Relaxed structures: P21 Te2O5(100) on Pnma YCuS2(001)

3 cells of Te2O5(100) on 2 of YCuS2(001), with [001] along [010]; the film is strained by −0.5% and −4.6% in the plane and +1.9% along its normal. The learned potential PET-MAD placed the film on the substrate, for up to three pairs of terminations. DFT then relaxed up to 6 Å on each side of the interface, with the rest of the substrate held and the rest of the film rigid, and the same atoms of each slab alone.

The interface (24 Cu, 120 O, 48 S, 48 Te and 24 Y atoms), relaxed in r2SCAN+rVV10:
264
Lattice="7.8602 0 0 0 13.3977 0 0 0 56" pbc="T T F"
Cu 2.939 6.168 7.292
Cu 6.869 6.168 7.292
S 2.943 3.986 7.589
S 6.873 3.986 7.589
S 0.977 7.311 7.682
S 4.907 7.311 7.682
Y 0.978 4.747 9.103
Y 4.908 4.747 9.103
Y 2.943 8.264 9.364
Y 6.873 8.264 9.364
Cu 0.983 0.521 10.431
Cu 4.913 0.521 10.431
S 0.977 9.412 10.725
S 4.907 9.412 10.725
S 2.945 6.092 10.822
S 6.875 6.092 10.822
S 2.948 12.848 10.805
S 6.878 12.848 10.805
S 0.981 2.71 10.874
S 4.911 2.71 10.874
Cu 0.977 7.266 11.616
Cu 4.907 7.266 11.616
Y 0.982 11.582 12.35
Y 4.912 11.582 12.35
Y 2.946 1.8 12.438
Y 6.876 1.8 12.438
Cu 2.948 6.092 13.162
Cu 6.878 6.092 13.162
S 0.983 0.514 13.934
S 4.913 0.514 13.934
S 2.948 10.664 13.881
S 6.878 10.664 13.881
S 2.948 3.965 14.013
S 6.878 3.965 14.013
S 0.983 7.213 13.96
S 4.913 7.213 13.96
Cu 2.948 12.78 14.738
Cu 6.878 12.78 14.738
Y 0.983 4.905 15.533
Y 4.913 4.905 15.533
Y 2.948 8.492 15.476
Y 6.878 8.492 15.476
Cu 0.983 0.618 16.271
Cu 4.913 0.618 16.271
S 2.948 6.185 17.049
S 6.878 6.185 17.049
S 0.983 9.433 16.996
S 4.913 9.433 16.996
S 0.983 2.734 17.128
S 4.913 2.734 17.128
S 2.948 12.884 17.075
S 6.878 12.884 17.075
Cu 0.983 7.317 17.853
Cu 4.913 7.317 17.853
Y 2.948 1.793 18.647
Y 6.878 1.793 18.647
Y 0.983 11.604 18.591
Y 4.913 11.604 18.591
Cu 2.948 6.081 19.385
Cu 6.878 6.081 19.385
S 2.948 10.664 20.11
S 6.878 10.664 20.11
S 0.983 0.514 20.164
S 4.913 0.514 20.164
S 2.948 3.965 20.242
S 6.878 3.965 20.242
S 0.983 7.213 20.189
S 4.913 7.213 20.189
Cu 2.949 12.808 20.921
Cu 6.9 12.806 20.929
Y 6.905 8.441 21.572
Y 2.916 8.494 21.675
Y 4.907 4.85 21.825
Y 0.978 4.856 21.829
Cu 0.798 0.836 22.628
Cu 4.76 0.907 22.557
S 4.995 9.394 23.004
S 0.879 9.5 23.213
S 6.766 13.044 23.228
S 2.779 13.184 23.197
S 2.924 6.224 23.342
S 6.871 6.18 23.334
S 0.828 2.883 23.71
Cu 4.912 7.244 23.652
Cu 0.954 7.289 23.688
S 4.715 2.91 23.751
Y 4.691 11.732 24.145
Y 6.699 1.689 25.07
Y 2.734 1.753 25.231
S 3.069 10.042 25.453
Y 0.359 10.328 25.756
S 0.795 13.233 26.111
S 4.671 0.152 26.231
Cu 2.807 12.174 26.28
S 4.893 9.656 26.408
O 0.194 8.473 26.798
O 7.218 2.461 26.998
Cu 5.397 11.692 27.148
O 2.386 2.326 27.482
O 7.258 11.119 27.547
O 1.93 6.936 28.011
Te 0.435 3.517 28.097
O 2.041 11.385 28.054
Te 0.484 7.961 28.548
Te 0.447 12.393 28.471
Te 3.622 1.565 28.895
O 4.598 3.172 28.911
O 6.754 4.509 28.867
O 6.672 8.78 29.005
O 6.732 13.389 28.992
Te 3.462 5.953 29.189
O 4.494 7.597 29.217
O 4.61 12.003 29.171
Te 3.615 10.399 29.252
O 1.562 0.165 29.569
O 1.461 9.156 29.618
O 0.099 2.427 29.727
O 1.698 4.681 29.751
O 7.794 6.794 29.966
O 7.847 11.402 30.1
O 2.646 2.268 30.45
Te 5.892 3.787 30.418
O 4.863 1.014 30.644
O 4.75 5.297 30.617
Te 5.78 8.176 30.641
O 2.564 6.798 30.687
O 2.567 11.145 30.705
Te 5.872 12.873 30.682
O 4.841 9.814 30.753
Te 1.111 1.342 31.077
Te 1.066 5.7 31.222
Te 0.985 10.225 31.258
O 7.369 0.526 31.566
O 7.309 4.847 31.578
O 7.315 9.269 31.631
O 2.212 0.227 32.239
O 2.22 9.164 32.28
O 2.28 4.747 32.358
O 0.784 2.537 32.535
O 0.714 6.932 32.653
O 0.685 11.401 32.709
O 3.495 2.584 33.323
O 3.495 7.05 33.323
O 3.495 11.516 33.323
Te 1.935 3.519 33.741
Te 1.935 7.985 33.741
Te 1.935 12.451 33.741
O 0.346 0.051 34.272
O 0.346 4.516 34.272
O 0.346 8.982 34.272
Te 5.025 1.666 34.399
O 5.893 3.333 34.414
Te 5.025 6.132 34.399
O 5.893 7.798 34.414
Te 5.025 10.598 34.399
O 5.893 12.264 34.414
O 2.973 0.178 34.949
O 2.973 4.644 34.949
O 2.973 9.11 34.949
O 1.395 2.46 35.288
O 1.395 6.926 35.288
O 1.395 11.392 35.288
Te 7.282 3.918 35.848
Te 7.282 8.384 35.848
Te 7.282 12.849 35.848
O 6.28 1.076 35.885
O 3.996 2.265 35.931
O 6.28 5.542 35.885
O 3.996 6.731 35.931
O 6.28 10.008 35.885
O 3.996 11.197 35.931
Te 2.454 1.297 36.481
Te 2.454 5.763 36.481
Te 2.454 10.229 36.481
O 0.835 0.494 36.915
O 0.835 4.96 36.915
O 0.835 9.426 36.915
O 3.647 0.236 37.565
O 3.647 4.702 37.565
O 3.647 9.168 37.565
O 2.114 2.525 37.907
O 2.114 6.991 37.907
O 2.114 11.457 37.907
O 4.893 2.584 38.603
O 4.893 7.05 38.603
O 4.893 11.516 38.603
Te 3.333 3.519 39.021
Te 3.333 7.985 39.021
Te 3.333 12.451 39.021
O 1.745 0.051 39.551
O 1.745 4.516 39.551
O 1.745 8.982 39.551
Te 6.423 1.666 39.679
O 7.291 3.333 39.694
Te 6.423 6.132 39.679
O 7.291 7.798 39.694
Te 6.423 10.598 39.679
O 7.291 12.264 39.694
O 4.371 0.178 40.229
O 4.371 4.644 40.229
O 4.371 9.11 40.229
O 2.794 2.46 40.568
O 2.794 6.926 40.568
O 2.794 11.392 40.568
Te 0.82 3.918 41.128
Te 0.82 8.384 41.128
Te 0.82 12.849 41.128
O 7.678 1.076 41.165
O 5.394 2.265 41.211
O 7.678 5.542 41.165
O 5.394 6.731 41.211
O 7.678 10.008 41.165
O 5.394 11.197 41.211
Te 3.852 1.297 41.761
Te 3.852 5.763 41.761
Te 3.852 10.229 41.761
O 2.233 0.494 42.195
O 2.233 4.96 42.195
O 2.233 9.426 42.195
O 5.06 0.267 42.861
O 5.06 4.733 42.861
O 5.06 9.199 42.861
O 3.546 2.498 43.232
O 3.546 6.964 43.232
O 3.546 11.43 43.232
O 6.348 2.657 43.801
O 6.348 7.123 43.801
O 6.348 11.589 43.801
Te 4.782 3.52 44.312
Te 4.782 7.986 44.312
Te 4.782 12.452 44.312
O 3.263 0.066 44.865
Te 0.046 1.78 44.865
O 0.954 3.43 44.871
O 3.263 4.532 44.865
Te 0.046 6.246 44.865
O 0.954 7.896 44.871
O 3.263 8.998 44.865
Te 0.046 10.712 44.865
O 0.954 12.362 44.871
O 5.894 0.182 45.508
O 5.894 4.648 45.508
O 5.894 9.114 45.508
O 4.312 2.479 45.953
O 4.312 6.944 45.953
O 4.312 11.41 45.953
O 1.369 1.206 46.354
O 6.933 2.305 46.443
Te 2.241 4.012 46.443
O 1.369 5.672 46.354
O 6.933 6.771 46.443
Te 2.241 8.478 46.443
O 1.369 10.138 46.354
O 6.933 11.237 46.443
Te 2.241 12.944 46.443
Te 5.384 1.254 47.035
Te 5.384 5.719 47.035
Te 5.384 10.185 47.035
O 3.738 0.403 47.503
O 3.738 4.869 47.503
O 3.738 9.334 47.503
O 6.062 1.13 48.682
O 6.062 5.596 48.682
O 6.062 10.062 48.682

The strained slab of P21 Te2O5(100) alone (120 O and 48 Te atoms), relaxed in r2SCAN+rVV10:
168
Lattice="7.8602 0 0 0 13.3977 0 0 0 35.84" pbc="T T F"
O 0.237 4.091 7
O 0.354 8.705 7.025
O 0.265 13.06 7.002
O 2.038 6.935 8.243
O 2.052 2.496 8.252
O 2.057 11.432 8.252
Te 0.536 3.543 8.66
Te 0.558 8.03 8.653
Te 0.542 12.482 8.657
O 6.74 4.411 9.222
O 6.739 8.863 9.199
O 6.742 13.34 9.225
Te 3.573 1.665 9.306
Te 3.572 6.121 9.306
Te 3.575 10.599 9.301
O 4.467 3.314 9.37
O 4.46 7.773 9.357
O 4.464 12.25 9.366
O 1.567 0.176 9.86
O 1.563 4.637 9.86
O 1.582 9.103 9.868
O 7.831 2.364 10.14
O 7.843 6.84 10.132
O 7.843 11.291 10.127
O 4.877 1.066 10.838
Te 5.807 3.903 10.816
O 4.875 5.531 10.834
Te 5.808 8.361 10.8
O 4.884 9.994 10.824
Te 5.803 12.832 10.815
O 2.594 2.239 10.882
O 2.593 6.702 10.878
O 2.599 11.174 10.879
Te 1.036 1.288 11.411
Te 1.034 5.756 11.408
Te 1.043 10.222 11.411
O 7.339 9.331 11.841
O 7.334 0.401 11.855
O 7.33 4.875 11.858
O 2.239 0.236 12.496
O 2.236 4.702 12.494
O 2.241 9.171 12.499
O 0.728 2.487 12.86
O 0.731 6.953 12.86
O 0.728 11.419 12.859
O 3.502 2.59 13.541
O 3.502 7.056 13.541
O 3.502 11.521 13.541
Te 1.942 3.524 13.959
Te 1.942 7.99 13.959
Te 1.942 12.456 13.959
O 0.354 0.056 14.489
O 0.354 4.522 14.489
O 0.354 8.988 14.489
Te 5.032 1.671 14.617
O 5.9 3.338 14.632
Te 5.032 6.137 14.617
O 5.9 7.803 14.632
Te 5.032 10.603 14.617
O 5.9 12.269 14.632
O 2.98 0.183 15.167
O 2.98 4.649 15.167
O 2.98 9.115 15.167
O 1.403 2.466 15.506
O 1.403 6.931 15.506
O 1.403 11.397 15.506
O 6.287 1.081 16.103
O 4.003 2.27 16.148
Te 7.289 3.923 16.066
O 6.287 5.547 16.103
O 4.003 6.736 16.148
Te 7.289 8.389 16.066
O 6.287 10.013 16.103
O 4.003 11.202 16.148
Te 7.289 12.855 16.066
Te 2.461 1.302 16.699
Te 2.461 5.768 16.699
Te 2.461 10.234 16.699
O 0.842 0.499 17.133
O 0.842 4.965 17.133
O 0.842 9.431 17.133
O 3.654 0.241 17.783
O 3.654 4.707 17.783
O 3.654 9.173 17.783
O 2.121 2.53 18.124
O 2.121 6.996 18.124
O 2.121 11.462 18.124
O 4.9 2.59 18.82
O 4.9 7.056 18.82
O 4.9 11.521 18.82
Te 3.34 3.524 19.239
Te 3.34 7.99 19.239
Te 3.34 12.456 19.239
O 1.752 0.056 19.769
O 1.752 4.522 19.769
O 1.752 8.988 19.769
Te 6.43 1.671 19.897
O 7.298 3.338 19.912
Te 6.43 6.137 19.897
O 7.298 7.803 19.912
Te 6.43 10.603 19.897
O 7.298 12.269 19.912
O 4.378 0.183 20.447
O 4.378 4.649 20.447
O 4.378 9.115 20.447
O 2.801 2.466 20.786
O 2.801 6.931 20.786
O 2.801 11.397 20.786
Te 0.827 3.923 21.346
Te 0.827 8.389 21.346
Te 0.827 12.855 21.346
O 7.685 1.081 21.383
O 5.401 2.27 21.428
O 7.685 5.547 21.383
O 5.401 6.736 21.428
O 7.685 10.013 21.383
O 5.401 11.202 21.428
Te 3.859 1.302 21.979
Te 3.859 5.768 21.979
Te 3.859 10.234 21.979
O 2.241 0.499 22.413
O 2.241 4.965 22.413
O 2.241 9.431 22.413
O 5.067 0.272 23.079
O 5.067 4.738 23.079
O 5.067 9.204 23.079
O 3.554 2.504 23.45
O 3.554 6.97 23.45
O 3.554 11.435 23.45
O 6.355 2.662 24.019
O 6.355 7.128 24.019
O 6.355 11.594 24.019
Te 4.789 3.526 24.53
Te 4.789 7.992 24.53
Te 4.789 12.457 24.53
O 3.27 0.072 25.083
Te 0.053 1.785 25.083
O 0.961 3.435 25.089
O 3.27 4.537 25.083
Te 0.053 6.251 25.083
O 0.961 7.901 25.089
O 3.27 9.003 25.083
Te 0.053 10.717 25.083
O 0.961 12.367 25.089
O 5.902 0.187 25.726
O 5.902 4.653 25.726
O 5.902 9.119 25.726
O 4.319 2.484 26.171
O 4.319 6.95 26.171
O 4.319 11.416 26.171
O 1.376 1.211 26.571
O 1.376 5.677 26.571
O 1.376 10.143 26.571
O 6.94 2.31 26.661
Te 2.248 4.017 26.661
O 6.94 6.776 26.661
Te 2.248 8.483 26.661
O 6.94 11.242 26.661
Te 2.248 12.949 26.661
Te 5.391 1.259 27.253
Te 5.391 5.725 27.253
Te 5.391 10.19 27.253
O 3.745 0.408 27.721
O 3.745 4.874 27.721
O 3.745 9.34 27.721
O 6.069 1.135 28.899
O 6.069 5.601 28.899
O 6.069 10.067 28.899

The interface (24 Cu, 120 O, 48 S, 48 Te and 24 Y atoms), relaxed in r2SCAN+rVV10:
264
Lattice="7.8602 0 0 0 13.3977 0 0 0 56" pbc="T T F"
Cu 2.939 6.168 7.338
Cu 6.869 6.168 7.338
S 2.943 3.986 7.635
S 6.873 3.986 7.635
S 0.977 7.311 7.728
S 4.907 7.311 7.728
Y 0.978 4.747 9.149
Y 4.908 4.747 9.149
Y 2.943 8.264 9.411
Y 6.873 8.264 9.411
Cu 0.983 0.521 10.477
Cu 4.913 0.521 10.477
S 0.977 9.412 10.771
S 4.907 9.412 10.771
S 0.981 2.71 10.92
S 4.911 2.71 10.92
S 2.945 6.092 10.868
S 6.875 6.092 10.868
S 2.948 12.848 10.851
S 6.878 12.848 10.851
Cu 0.977 7.266 11.662
Cu 4.907 7.266 11.662
Y 0.982 11.582 12.396
Y 4.912 11.582 12.396
Y 2.946 1.8 12.484
Y 6.876 1.8 12.484
Cu 2.948 6.092 13.208
Cu 6.878 6.092 13.208
S 2.948 10.664 13.927
S 6.878 10.664 13.927
S 0.983 0.514 13.981
S 4.913 0.514 13.981
S 0.983 7.213 14.006
S 4.913 7.213 14.006
S 2.948 3.965 14.059
S 6.878 3.965 14.059
Cu 2.948 12.78 14.785
Cu 6.878 12.78 14.785
Y 2.948 8.492 15.522
Y 6.878 8.492 15.522
Y 0.983 4.905 15.579
Y 4.913 4.905 15.579
Cu 0.983 0.618 16.317
Cu 4.913 0.618 16.317
S 0.983 9.433 17.042
S 4.913 9.433 17.042
S 2.948 6.185 17.095
S 6.878 6.185 17.095
S 2.948 12.884 17.121
S 6.878 12.884 17.121
S 0.983 2.734 17.174
S 4.913 2.734 17.174
Cu 0.983 7.317 17.899
Cu 4.913 7.317 17.899
Y 0.983 11.604 18.637
Y 4.913 11.604 18.637
Y 2.948 1.793 18.693
Y 6.878 1.793 18.693
Cu 2.948 6.081 19.431
Cu 6.878 6.081 19.431
S 0.983 0.514 20.21
S 4.913 0.514 20.21
S 0.983 7.213 20.235
S 4.913 7.213 20.235
S 2.948 10.664 20.157
S 6.878 10.664 20.157
S 2.948 3.965 20.288
S 6.878 3.965 20.288
Cu 6.873 12.811 20.947
Cu 2.956 12.79 21.045
Y 6.881 8.416 21.657
Y 2.942 8.455 21.724
Y 0.979 4.938 21.853
Y 4.912 4.867 21.86
Cu 1.003 0.775 22.507
Cu 4.865 0.938 22.671
S 4.97 9.393 23.118
S 0.929 9.177 23.273
S 2.939 13.183 23.347
S 6.873 13.176 23.264
S 2.924 6.194 23.428
S 6.883 6.17 23.393
S 1.079 2.831 23.491
Cu 4.915 7.227 23.733
S 4.962 2.974 23.809
Y 0.961 11.488 24.408
Cu 0.965 7.171 24.461
Y 4.967 11.631 24.532
Y 7.048 1.864 25.074
Y 2.885 2.336 25.456
S 2.975 10.377 25.592
S 1.238 0.322 26.127
S 6.911 10.673 26.155
S 4.862 0.516 26.277
O 0.521 7.45 26.339
O 1.053 3.445 26.489
Cu 3.078 12.403 26.57
O 0.119 1.112 27.24
Cu 5.874 12.247 27.336
O 2.597 6.377 27.768
O 2.7 2.029 27.862
Te 0.98 7.324 28.136
Te 0.975 2.752 28.237
O 2.643 11.126 28.209
Te 0.813 11.788 28.418
O 7.172 3.638 28.645
O 7.203 8.249 28.744
Te 4.019 5.416 28.851
O 4.99 7.016 28.861
O 5.016 2.417 29.028
Te 4.006 9.879 29
O 7.019 12.809 29.14
Te 4.009 0.844 29.207
O 5.023 11.471 29.151
O 1.947 4.002 29.385
O 1.957 8.531 29.374
O 1.808 12.972 29.645
O 0.473 6.187 29.695
O 0.409 1.809 29.891
O 0.354 10.673 29.945
O 5.342 4.784 30.323
Te 6.308 7.614 30.341
Te 6.313 3.179 30.385
O 3.082 6.01 30.447
O 5.301 9.19 30.488
O 2.921 1.656 30.592
O 3.059 10.441 30.609
Te 6.213 12.141 30.737
O 5.132 0.295 30.825
Te 1.503 5.085 30.993
Te 1.467 9.519 31.073
Te 1.38 0.658 31.152
O 7.762 4.238 31.387
O 7.787 8.574 31.464
O 7.651 13.233 31.677
O 2.644 4.006 32.126
O 2.661 8.46 32.15
O 2.601 12.985 32.193
O 1.177 6.257 32.475
O 1.141 10.715 32.534
O 1.074 1.838 32.594
O 3.899 1.912 33.21
O 3.899 6.378 33.21
O 3.899 10.844 33.21
Te 2.339 2.847 33.628
Te 2.339 7.313 33.628
Te 2.339 11.779 33.628
O 0.751 3.844 34.159
O 0.751 8.31 34.159
O 0.751 12.776 34.159
Te 5.429 0.994 34.286
O 6.297 2.66 34.302
Te 5.429 5.46 34.286
O 6.297 7.126 34.302
Te 5.429 9.926 34.286
O 6.297 11.592 34.302
O 3.377 3.972 34.836
O 3.377 8.438 34.836
O 3.377 12.903 34.836
O 1.8 1.788 35.175
O 1.8 6.254 35.175
O 1.8 10.72 35.175
Te 7.686 3.245 35.736
Te 7.686 7.711 35.736
Te 7.686 12.177 35.736
O 6.684 0.403 35.772
O 4.4 1.593 35.818
O 6.684 4.869 35.772
O 4.4 6.059 35.818
O 6.684 9.335 35.772
O 4.4 10.525 35.818
Te 2.858 0.625 36.368
Te 2.858 5.091 36.368
Te 2.858 9.557 36.368
O 1.239 4.288 36.803
O 1.239 8.754 36.803
O 1.239 13.22 36.803
O 4.051 4.03 37.453
O 4.051 8.495 37.453
O 4.051 12.961 37.453
O 2.518 1.853 37.794
O 2.518 6.318 37.794
O 2.518 10.784 37.794
O 5.297 1.912 38.49
O 5.297 6.378 38.49
O 5.297 10.844 38.49
Te 3.737 2.847 38.908
Te 3.737 7.313 38.908
Te 3.737 11.779 38.908
O 2.149 3.844 39.439
O 2.149 8.31 39.439
O 2.149 12.776 39.439
Te 6.827 0.994 39.566
O 7.695 2.66 39.582
Te 6.827 5.46 39.566
O 7.695 7.126 39.582
Te 6.827 9.926 39.566
O 7.695 11.592 39.582
O 4.775 3.972 40.116
O 4.775 8.438 40.116
O 4.775 12.903 40.116
O 3.198 1.788 40.455
O 3.198 6.254 40.455
O 3.198 10.72 40.455
Te 1.224 3.245 41.015
Te 1.224 7.711 41.015
Te 1.224 12.177 41.015
O 0.222 0.403 41.052
O 5.798 1.593 41.098
O 0.222 4.869 41.052
O 5.798 6.059 41.098
O 0.222 9.335 41.052
O 5.798 10.525 41.098
Te 4.256 0.625 41.648
Te 4.256 5.091 41.648
Te 4.256 9.557 41.648
O 2.638 4.288 42.083
O 2.638 8.754 42.083
O 2.638 13.22 42.083
O 5.457 4.082 42.785
O 5.457 8.547 42.785
O 5.457 13.013 42.785
O 3.934 1.846 43.087
O 3.934 6.312 43.087
O 3.934 10.778 43.087
O 6.707 1.977 43.779
O 6.707 6.442 43.779
O 6.707 10.908 43.779
Te 5.128 2.859 44.217
Te 5.128 7.325 44.217
Te 5.128 11.791 44.217
Te 0.337 0.955 44.831
O 1.323 2.565 44.787
O 3.565 3.817 44.757
Te 0.337 5.421 44.831
O 1.323 7.031 44.787
O 3.565 8.283 44.757
Te 0.337 9.887 44.831
O 1.323 11.497 44.787
O 3.565 12.749 44.757
O 6.188 3.934 45.511
O 6.188 8.4 45.511
O 6.188 12.866 45.511
O 4.571 1.726 45.755
O 4.571 6.192 45.755
O 4.571 10.658 45.755
O 1.651 0.344 46.312
Te 2.596 3.18 46.332
O 1.651 4.81 46.312
Te 2.596 7.646 46.332
O 1.651 9.276 46.312
Te 2.596 12.112 46.332
O 7.276 1.515 46.433
O 7.276 5.981 46.433
O 7.276 10.447 46.433
Te 5.598 0.665 46.987
Te 5.598 5.131 46.987
Te 5.598 9.597 46.987
O 4.104 4.034 47.408
O 4.104 8.5 47.408
O 4.104 12.966 47.408
O 5.821 1.325 48.632
O 5.821 5.791 48.632
O 5.821 10.257 48.632

The strained slab of P21 Te2O5(100) alone (120 O and 48 Te atoms), relaxed in r2SCAN+rVV10:
168
Lattice="7.8602 0 0 0 13.3977 0 0 0 35.84" pbc="T T F"
O 0.81 3.561 6.969
O 0.81 8.027 6.969
O 0.81 12.493 6.969
O 2.501 1.797 8.19
O 2.501 6.263 8.192
O 2.502 10.73 8.191
Te 1.013 2.881 8.595
Te 1.014 7.348 8.596
Te 1.014 11.814 8.595
O 7.194 3.711 9.142
O 7.194 8.178 9.143
O 7.194 12.644 9.143
Te 4.021 0.962 9.249
Te 4.021 5.426 9.25
Te 4.021 9.892 9.249
O 4.924 2.605 9.298
O 4.923 7.069 9.298
O 4.922 11.536 9.299
O 2.031 3.948 9.819
O 2.032 8.416 9.819
O 2.032 12.881 9.819
O 0.436 1.68 10.064
O 0.437 6.147 10.064
O 0.436 10.613 10.065
Te 6.264 3.196 10.741
Te 6.263 7.662 10.741
Te 6.263 12.129 10.741
O 5.325 0.357 10.77
O 3.049 1.552 10.826
O 5.326 4.821 10.769
O 3.05 6.016 10.827
O 5.325 9.288 10.77
O 3.05 10.483 10.825
Te 1.485 0.611 11.354
Te 1.486 5.076 11.354
Te 1.486 9.543 11.354
O 7.782 4.184 11.782
O 7.781 8.652 11.78
O 7.78 13.119 11.782
O 2.673 4.024 12.452
O 2.673 8.491 12.453
O 2.673 12.957 12.453
O 1.161 1.81 12.798
O 1.161 6.275 12.799
O 1.16 10.742 12.799
O 3.925 1.909 13.491
O 3.925 6.375 13.491
O 3.925 10.841 13.491
Te 2.365 2.844 13.91
Te 2.365 7.31 13.91
Te 2.365 11.775 13.91
O 0.776 3.841 14.44
O 0.776 8.307 14.44
O 0.776 12.773 14.44
Te 5.455 0.991 14.568
O 6.323 2.657 14.583
Te 5.455 5.457 14.568
O 6.323 7.123 14.583
Te 5.455 9.922 14.568
O 6.323 11.589 14.583
O 3.403 3.968 15.118
O 3.403 8.434 15.118
O 3.403 12.9 15.118
O 1.825 1.785 15.457
O 1.825 6.251 15.457
O 1.825 10.717 15.457
Te 7.712 3.242 16.017
Te 7.712 7.708 16.017
Te 7.712 12.174 16.017
O 6.71 0.4 16.053
O 4.426 1.59 16.099
O 6.71 4.866 16.053
O 4.426 6.056 16.099
O 6.71 9.332 16.053
O 4.426 10.522 16.099
Te 2.884 0.622 16.65
Te 2.884 5.088 16.65
Te 2.884 9.553 16.65
O 1.265 4.285 17.084
O 1.265 8.751 17.084
O 1.265 13.216 17.084
O 4.077 4.026 17.734
O 4.077 8.492 17.734
O 4.077 12.958 17.734
O 2.544 1.849 18.075
O 2.544 6.315 18.075
O 2.544 10.781 18.075
O 5.323 1.909 18.771
O 5.323 6.375 18.771
O 5.323 10.841 18.771
Te 3.763 2.844 19.19
Te 3.763 7.31 19.19
Te 3.763 11.775 19.19
O 2.175 3.841 19.72
O 2.175 8.307 19.72
O 2.175 12.773 19.72
Te 6.853 0.991 19.847
Te 6.853 5.457 19.847
Te 6.853 9.922 19.847
O 7.721 2.657 19.863
O 7.721 7.123 19.863
O 7.721 11.589 19.863
O 4.801 3.968 20.398
O 4.801 8.434 20.398
O 4.801 12.9 20.398
O 3.224 1.785 20.737
O 3.224 6.251 20.737
O 3.224 10.717 20.737
O 0.248 0.4 21.333
Te 1.25 3.242 21.297
O 0.248 4.866 21.333
Te 1.25 7.708 21.297
O 0.248 9.332 21.333
Te 1.25 12.174 21.297
O 5.824 1.59 21.379
O 5.824 6.056 21.379
O 5.824 10.522 21.379
Te 4.282 0.622 21.93
Te 4.282 5.088 21.93
Te 4.282 9.553 21.93
O 2.663 4.285 22.364
O 2.663 8.751 22.364
O 2.663 13.216 22.364
O 5.483 4.079 23.067
O 5.483 8.544 23.067
O 5.483 13.01 23.067
O 3.96 1.843 23.369
O 3.96 6.309 23.369
O 3.96 10.775 23.369
O 6.732 1.973 24.061
O 6.732 6.439 24.061
O 6.732 10.905 24.061
Te 5.154 2.856 24.498
Te 5.154 7.322 24.498
Te 5.154 11.788 24.498
O 3.591 3.814 25.039
O 3.591 8.28 25.039
O 3.591 12.746 25.039
Te 0.363 0.952 25.113
O 1.349 2.562 25.069
Te 0.363 5.418 25.113
O 1.349 7.028 25.069
Te 0.363 9.884 25.113
O 1.349 11.494 25.069
O 6.214 3.931 25.793
O 6.214 8.397 25.793
O 6.214 12.863 25.793
O 4.597 1.723 26.036
O 4.597 6.189 26.036
O 4.597 10.655 26.036
O 1.677 0.341 26.593
Te 2.621 3.177 26.613
O 1.677 4.807 26.593
Te 2.621 7.643 26.613
O 1.677 9.273 26.593
Te 2.621 12.109 26.613
O 7.302 1.512 26.714
O 7.302 5.978 26.714
O 7.302 10.444 26.714
Te 5.624 0.662 27.268
Te 5.624 5.128 27.268
Te 5.624 9.594 27.268
O 4.13 4.031 27.689
O 4.13 8.497 27.689
O 4.13 12.963 27.689
O 5.847 1.322 28.913
O 5.847 5.788 28.913
O 5.847 10.254 28.913
